Relaxed surfaces of SrSn2As2 (R-3m)

Miller indices refer to the conventional cell with roughly a = 4.2 Å, c = 26.9 Å. A slab's termination, or an adsorbate's site, needn't be the most stable one. Unless it was free, the lattice is the bulk crystal's, which may come from another functional.

A (0001) slab (4 As, 4 Sn and 2 Sr atoms), relaxed in r2SCAN:
10
Lattice="4.2415 0 0 -2.1207 3.6732 0 0 0 31.0861" pbc="T T F"
Sn 0 0 7.671
As 2.121 1.224 9.072
Sr 0 2.449 11.05
As 0 0 13.036
Sn 2.121 1.224 14.393
Sn 0 2.449 16.693
As 0 0 18.05
Sr 2.121 1.224 20.036
As 0 2.449 22.014
Sn 0 0 23.415
